Relaxed point defects in CuGa2AsTe2 (Cc)

Each is one defect in a periodic cell, named by the atoms that it adds and removes. Nearby atoms may have rearranged, and its site needn't be the most stable one. Unless it was free, the lattice is the bulk crystal's, which may come from another functional.

One interstitial Ga atom (As8Cu8Ga17Te16, charge +3), loosely relaxed in r2SCAN:
49
Lattice="-6.0092 -6.2694 6.7747 -6.0092 6.2694 6.7747 -8.5062 -6.2694 -6.857" pbc="T T T"
Cu -9.603 -7.288 -3.44
Te -7.202 -3.18 -2.638
Te -10.855 -5.293 -2.528
Ga -10.861 -0.841 -0.249
Ga -3.653 -0.869 -0.093
Cu -14.375 -11.519 -0.035
Ga -7.347 -3.242 0.032
Cu -10.76 -5.234 0.062
Te -12.139 -7.408 0.706
Te -12.112 -3.064 0.708
As -8.43 -5.282 0.824
Te -4.778 -3.168 0.773
Te -8.436 -0.99 0.794
Te -1.183 -0.98 0.852
Ga -10.872 -5.413 2.46
Ga -15.725 -5.445 3.148
Ga -12.01 0.836 3.202
Ga -8.17 -5.439 3.301
Cu -8.351 -1.084 3.346
Ga -4.844 0.84 3.301
Ga -15.796 -9.294 3.406
Cu -11.929 -7.382 3.389
Ga -12.238 -2.927 3.427
Ga -4.882 -2.991 3.451
As -16.978 -7.311 4.09
Te -16.821 -3.147 4.083
As -13.395 -0.953 4.131
As -9.615 -7.273 4.173
Te -13.261 -5.284 4.24
Te -9.587 -3.177 4.154
As -6.137 -1.05 4.155
Te -9.592 0.951 4.232
Te -5.99 3.131 4.173
Te -5.798 -5.31 4.278
Ga -13.248 -0.903 6.579
Ga -6.104 -0.915 6.598
Ga -16.961 -3.369 6.734
Cu -13.115 -5.25 6.827
Cu -9.507 1.028 6.787
Ga -6.184 2.991 6.842
Ga -9.755 -3.286 6.874
As -18.169 -5.303 7.528
Te -14.42 -3.162 7.502
As -10.908 -5.275 7.608
Te -7.185 -3.196 7.576
Te -10.803 -0.989 7.596
As -7.293 0.975 7.567
Cu -10.673 -1.13 10.143
Ga -14.557 -3.068 10.171

Te in place of one Cu atom (As8Cu7Ga16Te17, charge +3), loosely relaxed in r2SCAN:
48
Lattice="-6.0092 -6.2694 6.7747 -6.0092 6.2694 6.7747 -8.5062 -6.2694 -6.857" pbc="T T T"
Cu -9.586 -7.328 -3.336
Ga -9.823 -3.009 -3.22
Te -10.894 -5.295 -2.582
Te -7.232 -3.119 -2.605
Ga -10.778 -0.96 -0.213
Ga -3.739 -0.835 -0.215
Te -14.34 -11.453 -0.031
Ga -10.916 -9.438 0.02
Cu -10.785 -5.225 -0.047
Ga -14.535 -3.361 -0.038
Ga -7.369 -3.273 0.074
As -8.569 -5.264 0.746
Te -12.049 -7.248 0.838
Te -12.017 -3.133 0.765
Te -4.76 -3.139 0.776
Te -8.392 -0.996 0.857
Te -1.342 -1.227 0.989
Ga -15.651 -5.44 3.185
Ga -8.586 -5.408 3.178
Ga -4.817 0.867 3.247
Cu -11.991 -7.315 3.384
Ga -12.196 -3.001 3.444
Ga -4.873 -2.891 3.432
Cu -8.341 -1.054 3.402
Ga -12.065 0.861 3.403
Te -5.979 -5.303 3.864
As -9.77 -7.287 4.147
Te -16.857 -3.171 4.141
As -16.999 -7.252 4.151
Te -13.243 -5.274 4.218
Te -9.613 -3.126 4.164
As -13.375 -1.022 4.181
As -6.125 -0.98 4.178
Te -5.985 3.135 4.175
Te -9.59 0.987 4.256
Ga -13.283 -0.857 6.624
Ga -5.918 -0.764 6.593
Cu -13.182 -5.223 6.76
Ga -9.895 -3.308 6.794
Cu -9.503 1.043 6.795
As -10.985 -5.288 7.586
Te -14.394 -3.131 7.564
Te -10.815 -0.99 7.595
As -7.288 1.002 7.592
As -17.818 -5.282 7.691
Te -7.411 -2.792 7.719
Cu -10.67 -1.133 10.139
Ga -14.582 -2.999 10.236

Te in place of one Cu atom (As8Cu7Ga16Te17, charge +1), loosely relaxed in r2SCAN:
48
Lattice="-6.0092 -6.2694 6.7747 -6.0092 6.2694 6.7747 -8.5062 -6.2694 -6.857" pbc="T T T"
Cu -9.605 -7.314 -3.515
Ga -9.874 -3.031 -3.242
Te -10.906 -5.331 -2.578
Te -7.273 -3.16 -2.598
Te -13.879 -10.762 -0.212
Ga -10.814 -0.982 -0.19
Ga -3.669 -0.956 -0.154
Cu -10.834 -5.212 -0.03
Ga -7.364 -3.321 0.097
Te -12.05 -7.267 0.838
As -8.621 -5.274 0.767
Te -4.795 -3.187 0.795
Te -12.102 -3.131 0.767
Te -1.273 -1.005 0.8
Te -8.408 -1.046 0.857
Ga -8.607 -5.468 3.212
Ga -15.676 -5.447 3.196
Ga -4.841 0.813 3.25
Cu -12.016 -7.355 3.386
Ga -12.227 -2.999 3.442
Cu -8.349 -1.095 3.417
Ga -12.046 0.848 3.362
Ga -4.891 -2.993 3.488
Te -6.007 -5.364 3.965
Te -16.821 -3.142 4.099
As -13.417 -1.003 4.143
As -17.017 -7.266 4.171
As -9.802 -7.346 4.177
Te -13.255 -5.298 4.223
Te -9.647 -3.163 4.177
As -6.129 -1.04 4.206
Te -5.982 3.083 4.206
Te -9.575 0.973 4.271
Ga -13.291 -0.821 6.602
Ga -5.951 -0.767 6.628
Cu -13.18 -5.276 6.773
Ga -9.952 -3.36 6.827
Ga -16.826 -3.141 6.762
Cu -9.477 1.029 6.819
Ga -6.184 3.033 6.901
As -10.987 -5.389 7.582
Te -14.3 -3.106 7.554
Te -10.845 -0.992 7.582
As -7.272 1.02 7.616
As -17.633 -5.228 7.702
Te -7.514 -2.74 7.745
Cu -10.692 -1.168 10.138
Ga -14.553 -3.011 10.222

Te in place of one Ga atom (As8Cu8Ga15Te17, charge +1), relaxed in r2SCAN:
48
Lattice="-6.0092 -6.2694 6.7747 -6.0092 6.2694 6.7747 -8.5062 -6.2694 -6.857" pbc="T T T"
Cu -9.589 -7.324 -3.405
Ga -9.886 -3.019 -3.275
Te -7.263 -3.113 -2.648
Te -10.901 -5.317 -2.538
Te -14.368 -7.32 -0.192
Ga -10.925 -0.825 -0.193
Ga -3.54 -0.846 -0.12
Cu -14.398 -11.483 -0.041
Cu -10.64 -5.081 -0.025
Ga -7.309 -3.25 0.029
As -8.458 -5.22 0.784
Te -12.048 -3.116 0.755
Te -4.719 -3.131 0.771
Te -8.477 -1.027 0.808
Te -1.104 -1.025 0.894
Te -11.62 -7.177 0.962
Ga -15.726 -5.426 3.216
Ga -8.435 -5.38 3.231
Ga -12.116 0.877 3.198
Ga -4.792 0.936 3.206
Ga -12.223 -2.976 3.433
Ga -4.929 -2.991 3.435
Cu -8.435 -1.039 3.351
Cu -11.912 -7.319 3.479
As -6.17 -0.943 3.968
As -17.047 -7.262 4.145
Te -16.878 -3.124 4.143
As -9.686 -7.246 4.213
Te -13.271 -5.276 4.176
Te -9.65 -3.131 4.176
As -13.383 -0.981 4.164
Te -9.665 1.019 4.19
Te -5.984 3.152 4.19
Te -6.009 -5.233 4.266
Ga -13.252 -0.847 6.609
Cu -13.205 -5.296 6.726
Cu -9.559 1.01 6.727
Ga -16.917 -3.274 6.844
Ga -9.943 -3.315 6.83
Ga -6.088 2.986 6.854
As -10.999 -5.345 7.547
As -18.194 -5.216 7.531
Te -14.347 -3.161 7.552
Te -10.833 -0.994 7.64
As -7.372 1.039 7.589
Te -7.491 -3.455 7.745
Ga -14.57 -2.982 10.222
Cu -10.754 -1.012 10.199

As in place of one Cu atom (As9Cu7Ga16Te16, charge +2), loosely relaxed in r2SCAN:
48
Lattice="-6.0092 -6.2694 6.7747 -6.0092 6.2694 6.7747 -8.5062 -6.2694 -6.857" pbc="T T T"
Cu -9.573 -7.306 -3.357
Ga -9.814 -3.008 -3.248
Te -10.892 -5.286 -2.575
Te -7.227 -3.126 -2.601
Ga -10.807 -0.935 -0.209
Ga -3.702 -0.837 -0.192
As -14.374 -11.466 -0.078
Cu -10.785 -5.23 -0.034
Ga -14.557 -3.335 -0.023
Ga -7.367 -3.275 0.083
Te -12.055 -7.262 0.829
As -8.567 -5.269 0.752
Te -12.022 -3.139 0.763
Te -4.76 -3.129 0.794
Te -1.258 -1.11 0.94
Te -8.408 -0.996 0.854
Ga -15.659 -5.425 3.185
Ga -8.543 -5.409 3.187
Ga -4.816 0.867 3.248
Ga -12.068 0.862 3.333
Cu -11.983 -7.316 3.382
Ga -12.193 -2.991 3.442
Cu -8.339 -1.047 3.406
Ga -4.887 -2.919 3.46
Te -5.976 -5.303 3.995
As -16.985 -7.256 4.142
Te -16.849 -3.147 4.132
As -9.762 -7.276 4.158
Te -13.24 -5.271 4.212
Te -9.609 -3.131 4.163
As -13.366 -1.008 4.181
As -6.121 -0.981 4.19
Te -9.608 0.992 4.249
Te -5.988 3.136 4.179
Ga -13.27 -0.86 6.629
Ga -5.943 -0.791 6.617
Cu -13.179 -5.222 6.764
Ga -9.86 -3.298 6.809
Ga -16.965 -3.215 6.795
Cu -9.509 1.046 6.799
As -17.971 -5.294 7.62
As -10.976 -5.283 7.581
Te -14.419 -3.133 7.559
Te -10.808 -0.998 7.61
As -7.29 1.005 7.594
Te -7.331 -2.929 7.683
Ga -14.587 -2.996 10.233
Cu -10.667 -1.125 10.157

As in place of one Cu atom (As9Cu7Ga16Te16, charge +1, atomic moments summing to 0.6 μB), relaxed in r2SCAN:
48
Lattice="-6.0092 -6.2694 6.7747 -6.0092 6.2694 6.7747 -8.5062 -6.2694 -6.857" pbc="T T T"
Cu -9.581 -7.303 -3.538
Ga -9.858 -3.03 -3.228
Te -10.898 -5.332 -2.573
Te -7.261 -3.148 -2.579
As -13.858 -10.649 -0.402
Ga -10.84 -0.972 -0.187
Ga -3.588 -0.892 -0.134
Cu -10.814 -5.253 -0.022
Ga -7.357 -3.304 0.11
Te -12.073 -7.287 0.848
As -8.589 -5.288 0.767
Te -12.079 -3.165 0.767
Te -4.77 -3.139 0.803
Te -1.121 -0.889 0.771
Te -8.427 -1.027 0.865
Ga -8.578 -5.467 3.21
Ga -15.696 -5.425 3.207
Ga -12.093 0.848 3.326
Ga -4.837 0.814 3.262
Cu -11.994 -7.351 3.401
Ga -12.208 -3.015 3.446
Cu -8.355 -1.085 3.423
Ga -4.905 -2.987 3.491
Te -5.995 -5.363 4
Te -16.833 -3.12 4.103
As -17.013 -7.27 4.163
As -9.78 -7.332 4.197
Te -13.262 -5.301 4.223
Te -9.632 -3.168 4.191
As -13.405 -1.027 4.154
As -6.139 -1.032 4.223
Te -9.623 0.968 4.247
Te -5.992 3.076 4.21
Ga -13.282 -0.857 6.609
Ga -6.002 -0.793 6.662
Cu -13.17 -5.275 6.775
Ga -16.899 -3.199 6.782
Cu -9.518 1.042 6.801
Ga -9.913 -3.334 6.85
Ga -6.166 3.036 6.911
As -10.97 -5.365 7.589
As -17.892 -5.27 7.622
Te -14.358 -3.138 7.567
Te -10.833 -0.997 7.599
As -7.317 1.03 7.624
Te -7.39 -2.925 7.722
Ga -14.57 -3.021 10.236
Cu -10.691 -1.179 10.153

Cu in place of one Te atom (As8Cu9Ga16Te15, charge +1), loosely relaxed in r2SCAN:
48
Lattice="-6.0092 -6.2694 6.7747 -6.0092 6.2694 6.7747 -8.5062 -6.2694 -6.857" pbc="T T T"
Cu -9.617 -7.376 -3.404
Ga -9.85 -3.027 -3.336
Te -7.234 -3.168 -2.677
Te -10.929 -5.358 -2.565
Ga -14.271 -7.079 -0.151
Ga -3.665 -0.893 -0.163
Ga -10.882 -0.764 -0.182
Cu -10.73 -5.058 -0.052
Cu -14.402 -11.493 -0.006
Ga -7.395 -3.292 0.039
Ga -11.136 -9.246 0.349
Cu -12.058 -7.09 0.835
As -8.558 -5.326 0.78
Te -4.795 -3.18 0.787
Te -12.101 -3.07 0.755
Te -8.391 -0.988 0.804
Te -1.213 -0.979 0.887
Ga -15.767 -5.391 3.19
Ga -12.085 0.803 3.199
Ga -4.874 0.824 3.232
Cu -11.886 -7.427 3.27
Ga -8.439 -5.414 3.25
Ga -12.196 -3.013 3.425
Cu -8.318 -1.07 3.367
Ga -4.909 -3 3.483
Te -13.213 -5.383 4.029
As -9.706 -7.319 4.115
As -17.01 -7.273 4.155
Te -9.607 -3.143 4.161
As -13.39 -1.032 4.151
As -6.11 -1.026 4.231
Te -9.605 0.967 4.192
Te -5.964 3.124 4.201
Te -5.998 -5.279 4.272
Te -16.903 -3.126 4.275
Cu -13.119 -5.249 6.619
Ga -13.273 -0.909 6.604
Cu -9.531 1.006 6.741
Ga -9.716 -3.272 6.85
Ga -6.199 2.999 6.896
As -10.932 -5.262 7.539
Te -14.414 -3.172 7.494
As -18.179 -5.19 7.556
Te -7.136 -3.099 7.616
Te -10.802 -1.002 7.633
As -7.303 0.942 7.582
Ga -14.51 -3.042 10.177
Cu -10.723 -1.04 10.201

Cu in place of one Te atom (As8Cu9Ga16Te15, charge -1), relaxed in r2SCAN:
48
Lattice="-6.0092 -6.2694 6.7747 -6.0092 6.2694 6.7747 -8.5062 -6.2694 -6.857" pbc="T T T"
Cu -9.65 -7.391 -3.433
Te -10.893 -5.261 -2.678
Te -7.271 -3.238 -2.677
Ga -13.595 -6.475 -0.249
Ga -3.695 -0.928 -0.191
Ga -10.865 -0.827 -0.224
Cu -14.475 -11.442 -0.054
Cu -11.151 -5.251 -0.137
Ga -7.5 -3.402 0.036
Ga -11.28 -9.363 0.411
As -8.803 -5.415 0.709
Te -12.105 -3.049 0.711
Te -4.833 -3.233 0.77
Te -8.384 -1.027 0.799
Te -1.258 -0.942 0.856
Cu -11.761 -7.193 1.051
Ga -15.753 -5.358 3.123
Ga -12.108 0.74 3.145
Ga -4.816 0.837 3.11
Ga -8.485 -5.431 3.166
Ga -15.846 -9.238 3.281
Ga -12.183 -3.023 3.395
Cu -8.231 -1.041 3.402
Cu -11.918 -7.476 3.486
Ga -4.91 -2.957 3.477
Te -13.224 -5.368 4.028
As -9.69 -7.355 4.095
As -16.992 -7.254 4.098
Te -9.583 -3.132 4.119
As -13.422 -1.073 4.141
Te -6.04 -5.26 4.197
Te -9.637 0.955 4.173
Te -5.958 3.13 4.156
Te -16.917 -3.149 4.262
As -6.001 -0.931 4.276
Cu -13.123 -5.284 6.614
Ga -13.358 -0.966 6.603
Cu -9.47 1.005 6.746
Ga -9.622 -3.259 6.819
Ga -6.231 3.058 6.88
As -10.909 -5.232 7.443
As -18.228 -5.328 7.495
Te -14.462 -3.261 7.471
Te -7.057 -2.941 7.511
As -7.214 0.936 7.512
Te -10.84 -1.009 7.569
Ga -14.51 -3.083 10.129
Cu -10.718 -1.021 10.149

Cu in place of one Te atom (As8Cu9Ga16Te15, charge -3), loosely relaxed in r2SCAN:
48
Lattice="-6.0092 -6.2694 6.7747 -6.0092 6.2694 6.7747 -8.5062 -6.2694 -6.857" pbc="T T T"
Cu -9.569 -7.466 -3.492
Te -10.873 -5.375 -2.683
Te -7.277 -3.187 -2.633
Ga -13.888 -7.212 -0.262
Cu -10.686 -5.313 -0.164
Ga -3.53 -0.931 -0.172
Ga -11.092 -0.727 -0.079
Cu -14.333 -11.465 -0.047
Ga -7.382 -3.309 0.052
As -8.516 -5.371 0.72
Te -12.053 -3.318 0.692
Te -4.715 -3.227 0.69
Te -8.461 -1.038 0.763
Te -1.06 -1.032 0.808
Ga -11.929 -8.488 1.057
Cu -12.357 -6.101 1.342
Ga -12.128 0.826 3.022
Ga -15.801 -5.428 3.066
Ga -4.83 0.771 3.139
Ga -8.416 -5.47 3.18
Cu -11.831 -7.472 3.3
Cu -8.289 -1.089 3.339
Ga -15.888 -9.275 3.356
Ga -12.2 -3.058 3.359
Ga -4.819 -3.017 3.365
Te -13.253 -5.393 4.06
Te -16.875 -3.216 4.15
Te -9.606 -3.187 4.112
As -6.055 -1.071 4.14
As -13.348 -1.045 4.093
Te -9.642 0.951 4.116
Te -5.96 3.052 4.127
As -9.646 -7.353 4.157
As -17.01 -7.281 4.158
Te -5.975 -5.277 4.191
Ga -13.226 -0.992 6.568
Cu -13.19 -5.243 6.701
Cu -9.437 0.957 6.683
Ga -9.704 -3.344 6.826
Ga -6.171 2.859 6.854
Te -14.53 -3.125 7.427
As -10.931 -5.341 7.462
As -18.115 -4.831 7.452
Te -7.164 -3.109 7.532
As -7.21 0.766 7.463
Te -10.785 -1.047 7.564
Ga -14.518 -3.074 10.068
Cu -10.704 -1.088 10.15

Cu in place of one Te atom (As8Cu9Ga16Te15, charge -2, atomic moments summing to 0.6 μB), loosely relaxed in r2SCAN:
48
Lattice="-6.0092 -6.2694 6.7747 -6.0092 6.2694 6.7747 -8.5062 -6.2694 -6.857" pbc="T T T"
Cu -9.587 -7.453 -3.499
Te -10.859 -5.348 -2.694
Te -7.264 -3.222 -2.636
Ga -13.977 -7.052 -0.235
Cu -10.718 -5.265 -0.169
Ga -3.575 -0.934 -0.189
Ga -11.023 -0.764 -0.118
Cu -14.336 -11.479 -0.045
Ga -7.391 -3.337 0.06
As -8.544 -5.394 0.72
Te -12.07 -3.275 0.695
Te -4.743 -3.222 0.717
Te -8.422 -1.038 0.765
Te -1.11 -1.011 0.801
Ga -11.888 -8.588 1.035
Cu -12.37 -6.166 1.325
Ga -12.111 0.784 3.047
Ga -15.804 -5.397 3.102
Ga -4.814 0.784 3.14
Ga -8.41 -5.479 3.176
Ga -15.857 -9.261 3.34
Cu -11.846 -7.508 3.316
Cu -8.268 -1.094 3.347
Ga -12.184 -3.059 3.365
Ga -4.816 -3.025 3.405
Te -13.23 -5.414 4.022
As -9.647 -7.373 4.122
As -17.001 -7.282 4.141
Te -9.585 -3.19 4.101
As -13.364 -1.066 4.089
Te -9.624 0.937 4.129
Te -5.95 3.061 4.128
Te -5.973 -5.289 4.196
Te -16.876 -3.184 4.195
As -6.035 -1.056 4.162
Ga -13.246 -1.006 6.56
Cu -13.173 -5.234 6.689
Cu -9.494 0.965 6.691
Ga -9.674 -3.32 6.808
Ga -6.187 2.906 6.847
Te -14.544 -3.141 7.422
As -10.915 -5.31 7.454
As -18.108 -4.947 7.463
Te -7.104 -3.069 7.521
As -7.272 0.844 7.489
Te -10.795 -1.052 7.563
Ga -14.5 -3.096 10.066
Cu -10.699 -1.084 10.144

Cu in place of one Te atom (As8Cu9Ga16Te15, charge -4, atomic moments summing to 0.5 μB), loosely relaxed in r2SCAN:
48
Lattice="-6.0092 -6.2694 6.7747 -6.0092 6.2694 6.7747 -8.5062 -6.2694 -6.857" pbc="T T T"
Cu -9.527 -7.443 -3.536
Te -10.86 -5.417 -2.618
Te -7.294 -3.161 -2.647
Ga -3.465 -0.947 -0.201
Ga -14.051 -7.228 -0.113
Cu -14.228 -11.38 -0.029
Cu -10.734 -5.825 -0.039
Ga -7.438 -3.304 0.026
Ga -11.293 -0.635 0.028
As -8.505 -5.401 0.7
Te -11.996 -3.485 0.682
Te -4.781 -3.167 0.693
Ga -11.621 -8.13 0.756
Te -8.53 -1.061 0.781
Cu -12.595 -6.045 1.454
Ga -12.109 0.911 2.922
Ga -15.862 -5.417 3.045
Ga -8.392 -5.5 3.157
Ga -4.813 0.711 3.185
Cu -11.847 -7.485 3.277
Ga -12.211 -3.062 3.322
Ga -15.938 -9.271 3.416
Ga -4.802 -2.997 3.392
Cu -8.289 -1.103 3.354
As -13.302 -1.002 4.046
As -9.646 -7.386 4.117
Te -13.282 -5.388 4.061
Te -9.611 -3.218 4.117
Te -9.642 0.972 4.096
Te -5.925 3.034 4.144
As -17.028 -7.251 4.202
Te -5.956 -5.268 4.197
Te -16.837 -3.188 4.155
As -6.078 -1.096 4.212
Ga -13.19 -1.006 6.544
Cu -13.146 -5.358 6.72
Cu -9.527 1.029 6.666
Ga -9.744 -3.379 6.837
Ga -6.102 2.832 6.873
As -18.022 -4.53 7.412
Te -14.421 -3.206 7.386
As -7.315 0.831 7.446
As -10.904 -5.417 7.487
Te -6.974 5.256 7.533
Te -7.223 -3.139 7.57
Te -10.757 -1.04 7.552
Ga -14.475 -3.086 10.023
Cu -10.698 -1.088 10.142

Cu in place of one As atom (As7Cu9Ga16Te16, charge -2), loosely relaxed in r2SCAN:
48
Lattice="-6.0092 -6.2694 6.7747 -6.0092 6.2694 6.7747 -8.5062 -6.2694 -6.857" pbc="T T T"
Cu -9.504 -7.371 -3.409
Te -10.826 -5.303 -2.618
Te -7.194 -3.158 -2.535
Ga -11.073 -0.804 -0.178
Cu -10.721 -5.36 -0.055
Ga -3.466 -0.782 -0.147
Ga -12.068 -10.062 0.047
Ga -14.51 -3.264 0.072
Ga -7.386 -3.235 0.112
Te -12.038 -7.377 0.805
As -8.51 -5.318 0.752
Te -11.957 -3.304 0.784
Te -4.704 -3.04 0.774
Te -8.503 -1.002 0.874
Te -0.795 -0.816 0.871
Cu -12.676 0.396 0.943
Ga -12.132 0.801 3.138
Ga -15.705 -5.416 3.217
Ga -8.473 -5.419 3.18
Ga -4.785 0.876 3.265
Ga -15.734 -9.281 3.426
Cu -11.94 -7.335 3.389
Ga -4.83 -2.92 3.427
Cu -8.314 -1.018 3.438
Ga -12.222 -3.017 3.461
Ga -8.57 3.191 3.454
Te -5.947 -5.254 4.024
As -16.929 -7.335 4.126
As -9.682 -7.289 4.187
Te -16.849 -3.158 4.169
Te -9.588 -3.148 4.174
As -6.079 -0.976 4.218
Te -5.973 3.127 4.221
Te -13.241 -5.31 4.252
As -13.343 -1.053 4.315
Te -9.672 0.967 4.303
Cu -5.945 -4.899 6.483
Ga -13.336 -1.077 6.734
Ga -5.929 -0.73 6.681
Cu -13.17 -5.239 6.844
Ga -9.768 -3.27 6.843
Cu -9.532 1.053 6.859
As -10.897 -5.284 7.578
Te -14.622 -3.263 7.613
Te -7.185 -3.017 7.564
Te -10.82 -1.035 7.642
As -7.295 1.067 7.627
Cu -10.634 -1.117 10.188

Cu in place of one As atom (As7Cu9Ga16Te16, charge -4), loosely relaxed in r2SCAN:
48
Lattice="-6.0092 -6.2694 6.7747 -6.0092 6.2694 6.7747 -8.5062 -6.2694 -6.857" pbc="T T T"
Cu -9.523 -7.319 -3.418
Te -10.854 -5.242 -2.59
Te -7.208 -3.173 -2.6
Ga -14.353 -7.095 -0.165
Cu -14.318 -11.415 -0.079
Ga -3.619 -0.862 -0.149
Cu -10.853 -5.287 0.019
Ga -14.576 -3.293 0.053
Ga -7.395 -3.275 0.054
Te -11.985 -7.47 0.761
As -8.582 -5.287 0.756
Te -4.775 -3.156 0.789
Te -12.056 -3.101 0.799
Te -1.134 -0.949 0.838
Te -8.413 -1.024 0.881
Cu -12.795 -0.509 0.906
Ga -11.981 0.839 2.817
Ga -15.715 -5.347 3.132
Ga -8.458 -5.39 3.203
Cu -11.96 -7.319 3.329
Ga -4.798 0.868 3.261
Ga -15.781 -9.191 3.447
Ga -12.277 -2.972 3.466
Ga -4.792 -2.977 3.474
Cu -8.278 -1.036 3.455
Te -16.815 -3.137 4.149
As -9.722 -7.274 4.17
As -16.922 -7.197 4.172
Te -13.261 -5.29 4.226
Te -6.001 -5.235 4.207
Te -9.623 -3.119 4.194
As -6.043 -1.017 4.225
As -13.308 -0.91 4.214
Te -9.588 1.024 4.227
Te -5.929 3.17 4.211
Ga -16.746 -6.31 6.574
Ga -13.292 -0.958 6.67
Cu -13.193 -5.181 6.825
Cu -9.482 1.051 6.777
Ga -9.752 -3.256 6.881
Ga -18.105 -4.299 7.273
As -10.937 -5.264 7.574
Te -14.515 -3.106 7.571
Te -7.181 -3.115 7.579
Te -10.797 -0.964 7.64
As -7.261 0.983 7.553
Ga -14.522 -2.995 10.179
Cu -10.637 -1.002 10.212

Cu in place of one As atom (As7Cu9Ga16Te16, charge -1, atomic moments summing to 0.7 μB), loosely relaxed in r2SCAN:
48
Lattice="-6.0092 -6.2694 6.7747 -6.0092 6.2694 6.7747 -8.5062 -6.2694 -6.857" pbc="T T T"
Cu -9.507 -7.375 -3.419
Te -10.822 -5.307 -2.629
Te -7.188 -3.174 -2.58
Ga -3.485 -0.784 -0.158
Cu -10.699 -5.362 -0.077
Ga -11.031 -0.864 -0.075
Ga -12.084 -9.993 0.053
Ga -14.531 -3.264 0.051
Ga -7.36 -3.266 0.09
Te -12.044 -7.342 0.803
As -8.498 -5.32 0.757
Te -11.974 -3.335 0.777
Te -4.706 -3.05 0.768
Te -8.457 -1.016 0.857
Te -0.837 -0.83 0.864
Cu -12.657 0.424 0.942
Ga -15.731 -5.402 3.233
Ga -8.463 -5.42 3.195
Ga -12.072 0.765 3.183
Ga -4.785 0.864 3.263
Cu -11.949 -7.334 3.383
Ga -12.2 -3.054 3.449
Ga -4.839 -2.929 3.431
Cu -8.307 -1.034 3.419
Ga -15.761 -9.262 3.456
Te -5.944 -5.254 4.079
As -16.965 -7.303 4.177
As -9.694 -7.285 4.178
Te -13.258 -5.319 4.248
Te -16.867 -3.151 4.198
Te -9.582 -3.15 4.178
As -6.082 -0.983 4.215
Te -5.969 3.122 4.204
As -13.333 -1.076 4.267
Te -9.636 0.97 4.267
Cu -5.942 -4.887 6.546
Ga -13.328 -1.058 6.717
Ga -5.943 -0.728 6.678
Cu -13.166 -5.228 6.831
Ga -9.776 -3.271 6.849
Cu -9.543 1.049 6.833
As -10.902 -5.286 7.577
Te -14.615 -3.251 7.587
Te -7.206 -2.993 7.591
Te -10.82 -1.019 7.639
As -7.315 1.067 7.621
Ga -14.563 -3.043 10.2
Cu -10.647 -1.103 10.189

Cu in place of one As atom (As7Cu9Ga16Te16, charge -3, atomic moments summing to 0.6 μB), loosely relaxed in r2SCAN:
48
Lattice="-6.0092 -6.2694 6.7747 -6.0092 6.2694 6.7747 -8.5062 -6.2694 -6.857" pbc="T T T"
Cu -9.542 -7.329 -3.41
Te -10.84 -5.243 -2.577
Te -7.195 -3.163 -2.612
Ga -14.356 -7.068 -0.18
Ga -3.601 -0.834 -0.159
Ga -10.772 -0.18 -0.24
Cu -14.322 -11.368 -0.091
Cu -10.812 -5.247 0.029
Ga -14.583 -3.299 0.037
Ga -7.368 -3.269 0.052
Te -11.982 -7.408 0.754
As -8.55 -5.275 0.778
Te -12.059 -3.077 0.789
Te -4.742 -3.129 0.782
Te -8.401 -1.008 0.857
Te -1.072 -0.935 0.854
Cu -12.803 -0.468 0.978
Ga -12.104 0.799 2.928
Ga -15.727 -5.344 3.131
Ga -8.44 -5.387 3.228
Cu -11.958 -7.3 3.322
Ga -4.785 0.875 3.265
Ga -15.768 -9.212 3.436
Cu -8.285 -1.016 3.431
Ga -12.273 -2.98 3.463
Ga -4.789 -2.959 3.468
As -16.924 -7.228 4.134
As -9.719 -7.268 4.168
Te -13.264 -5.287 4.221
Te -5.949 -5.239 4.205
Te -16.825 -3.142 4.163
Te -9.614 -3.114 4.179
As -6.053 -1.002 4.209
Te -9.65 1 4.203
Te -5.954 3.158 4.198
As -13.351 -0.962 4.267
Ga -13.321 -0.991 6.71
Cu -13.165 -5.175 6.82
Cu -9.512 1.035 6.761
Ga -9.734 -3.254 6.861
Ga -18.022 -4.265 7.25
As -7.287 0.988 7.542
As -10.913 -5.253 7.576
Te -14.563 -3.162 7.583
Te -7.156 -3.085 7.577
Te -10.806 -0.991 7.636
Ga -14.551 -3.016 10.191
Cu -10.642 -1.035 10.199

Cu in place of one Ga atom (As8Cu9Ga15Te16, charge -2), relaxed in r2SCAN:
48
Lattice="-6.0092 -6.2694 6.7747 -6.0092 6.2694 6.7747 -8.5062 -6.2694 -6.857" pbc="T T T"
Cu -9.602 -7.299 -3.451
Te -10.897 -5.276 -2.573
Te -7.243 -3.134 -2.614
Ga -10.89 -0.935 -0.151
Ga -3.533 -0.845 -0.118
Cu -14.421 -11.535 -0.019
Cu -10.769 -5.204 0.004
Cu -14.558 -3.257 -0.02
Ga -7.359 -3.28 0.078
Te -12.097 -3.141 0.743
Te -12.08 -7.272 0.8
As -8.539 -5.286 0.78
Te -4.781 -3.137 0.799
Te -1.137 -1.08 0.847
Te -8.42 -0.992 0.833
Ga -15.727 -5.441 3.101
Ga -8.437 -5.427 3.239
Ga -12.075 0.856 3.21
Ga -4.858 0.91 3.253
Ga -15.856 -9.269 3.418
Cu -11.958 -7.311 3.375
Ga -12.192 -2.99 3.375
Cu -8.331 -1.042 3.408
Ga -4.947 -2.976 3.488
Te -16.873 -3.14 4.131
As -13.381 -1.004 4.148
As -17.006 -7.264 4.153
As -9.734 -7.28 4.189
Te -13.27 -5.262 4.19
Te -9.607 -3.144 4.174
As -6.111 -0.979 4.222
Te -9.627 1.015 4.234
Te -5.979 3.124 4.248
Te -5.986 -5.28 4.255
Ga -13.248 -0.872 6.599
Ga -6.087 -0.784 6.699
Cu -13.145 -5.217 6.754
Ga -17.035 -3.29 6.809
Cu -9.49 1.027 6.82
Ga -9.748 -3.301 6.866
As -18.192 -5.302 7.529
Te -14.438 -3.136 7.547
As -10.928 -5.297 7.567
Te -7.169 -3.153 7.596
Te -10.804 -1.006 7.616
As -7.256 1.146 7.56
Ga -14.503 -2.982 10.245
Cu -10.724 -1.083 10.186
